Relaxed crystal structures

FePtO2 (R-3m), relaxed in r2SCAN+U:
{"group": "R-3m", "cell": {"a": 2.959, "c": 18.379}, "sites": [["Pt", "3a", 0, 0, 0], ["Fe", "3b", 0, 0, 0.5], ["O", "6c", 0, 0, 0.1093]]}

Fe3RuO6 (R3), relaxed in r2SCAN+U:
{"group": "R3", "cell": {"a": 5.081, "c": 13.914}, "sites": [["Ru", "3a", 0, 0, 0.3553], ["Fe", "3a", 0, 0, 0.15], ["Fe", "3a", 0, 0, 0.6584], ["Fe", "3a", 0, 0, 0.8643], ["O", "9b", 0.308, -0.0007, 0.2605], ["O", "9b", 0.6963, -0.0005, 0.7607]]}

FePtO2 (R-3m), relaxed in r2SCANh:
{"group": "R-3m", "cell": {"a": 2.943, "c": 18.32}, "sites": [["Pt", "3a", 0, 0, 0], ["Fe", "3b", 0, 0, 0.5], ["O", "6c", 0, 0, 0.1094]]}

FeIrO2 (R-3m), relaxed in r2SCAN+U:
{"group": "R-3m", "cell": {"a": 2.871, "c": 18.619}, "sites": [["Ir", "3a", 0, 0, 0], ["Fe", "3b", 0, 0, 0.5], ["O", "6c", 0, 0, 0.107]]}

CuFe2PtO4 (R-3m), relaxed in r2SCAN+U:
{"group": "R-3m", "cell": {"a": 2.997, "c": 35.51}, "sites": [["Pt", "3a", 0, 0, 0], ["Cu", "3b", 0, 0, 0.5], ["Fe", "6c", 0, 0, 0.2476], ["O", "6c", 0, 0, 0.0566], ["O", "6c", 0, 0, 0.4485]]}

NaFe2PtO4 (P-3m1), relaxed in r2SCAN+U:
{"group": "P-3m1", "cell": {"a": 2.992, "c": 11.494}, "sites": [["Pt", "1a", 0, 0, 0], ["Na", "1b", 0, 0, 0.5], ["Fe", "2d", "1/3", "2/3", 0.2657], ["O", "2c", 0, 0, 0.1749], ["O", "2d", "1/3", "2/3", 0.6384]]}
